Relaxed structures: Zn0.125Cd0.875Se/Zn0.3125Cd0.1875Mg0.5Se on Zn0.25Cd0.75Se(001)

Each layer is strained to the substrate's lattice, and an alloy is one quasirandom cell.

A superlattice of the two layers (Cd24Mg14Se48Zn10), relaxed in r2SCAN:
96
Lattice="8.4825 0 0 0 8.4825 0 0 0 35.5351" pbc="T T T"
Cd 4.276 0.041 0.839
Zn 8.453 0.046 0.849
Cd 4.281 4.197 0.796
Cd 8.449 4.208 0.818
Se 2.014 0.022 2.229
Se 6.47 0.119 2.34
Se 2.133 4.231 2.314
Se 6.357 4.122 2.429
Zn 6.386 2.1 3.837
Cd 2.107 6.392 3.814
Cd 6.377 6.386 3.816
Cd 2.114 2.102 3.856
Se 4.363 2.108 5.272
Se 8.373 2.122 5.299
Se 0.003 6.359 5.393
Se 4.24 6.365 5.366
Cd 4.259 0.024 6.904
Cd 8.467 0.027 6.909
Cd 4.261 4.21 6.909
Cd 8.468 4.213 6.92
Se 2.121 0.007 8.459
Se 2.117 4.237 8.486
Se 6.37 4.241 8.516
Se 6.363 8.481 8.489
Cd 2.092 2.107 10.058
Cd 6.39 2.105 10.067
Cd 2.09 6.379 10.068
Cd 6.387 6.376 10.073
Se 4.241 2.128 11.583
Se 4.246 6.351 11.61
Se 0.001 2.012 11.678
Se 8.47 6.478 11.705
Zn 8.46 0.021 13.138
Cd 8.461 4.231 13.131
Cd 4.271 0.013 13.152
Cd 4.279 4.225 13.176
Se 2.007 8.479 14.531
Se 6.48 0.106 14.632
Se 2.112 4.249 14.671
Se 6.389 4.129 14.771
Cd 6.401 6.403 16.145
Cd 2.091 2.075 16.159
Zn 6.411 2.075 16.151
Cd 2.08 6.412 16.17
Se 4.36 2.093 17.546
Se 8.38 2.052 17.651
Se 4.248 6.37 17.684
Se 8.473 6.426 17.787
Mg 4.257 4.195 19.039
Mg 4.261 0.03 19.057
Zn 8.465 0.033 19.089
Mg 8.463 4.203 19.086
Se 2.061 0.036 20.433
Se 6.421 0.073 20.471
Se 2.13 4.209 20.494
Se 6.348 4.155 20.526
Mg 2.093 6.384 21.884
Mg 2.098 2.1 21.964
Mg 6.386 2.095 22.048
Cd 6.381 6.376 21.969
Se 4.207 2.06 23.425
Se 4.156 6.422 23.403
Se 0.037 2.121 23.494
Se 0.075 6.357 23.47
Zn 0.043 4.256 24.809
Mg 4.194 4.256 24.793
Zn 0.038 8.464 24.792
Zn 4.192 8.467 24.775
Se 6.353 8.476 26.015
Se 6.421 4.246 26.079
Se 2.054 4.304 26.243
Se 2.119 8.421 26.172
Mg 2.098 2.099 27.589
Cd 6.386 2.095 27.616
Zn 2.096 6.389 27.598
Cd 6.383 6.386 27.626
Se 4.12 6.351 29.027
Se 0.069 2.061 29.133
Se 4.172 2.135 29.073
Se 0.117 6.432 29.086
Mg 0.04 4.257 30.487
Mg 4.187 4.253 30.517
Zn 0.053 8.476 30.481
Mg 4.198 8.473 30.461
Se 6.425 0.036 31.77
Se 6.375 4.204 31.87
Se 2.067 8.471 31.92
Se 2.091 4.258 32.018
Mg 6.407 2.084 33.324
Mg 2.078 2.09 33.394
Mg 2.069 6.399 33.438
Cd 6.404 6.401 33.358
Se 4.266 2.103 34.717
Se 4.215 6.373 34.836
Se 8.458 1.999 34.867
Se 0.011 6.489 34.982
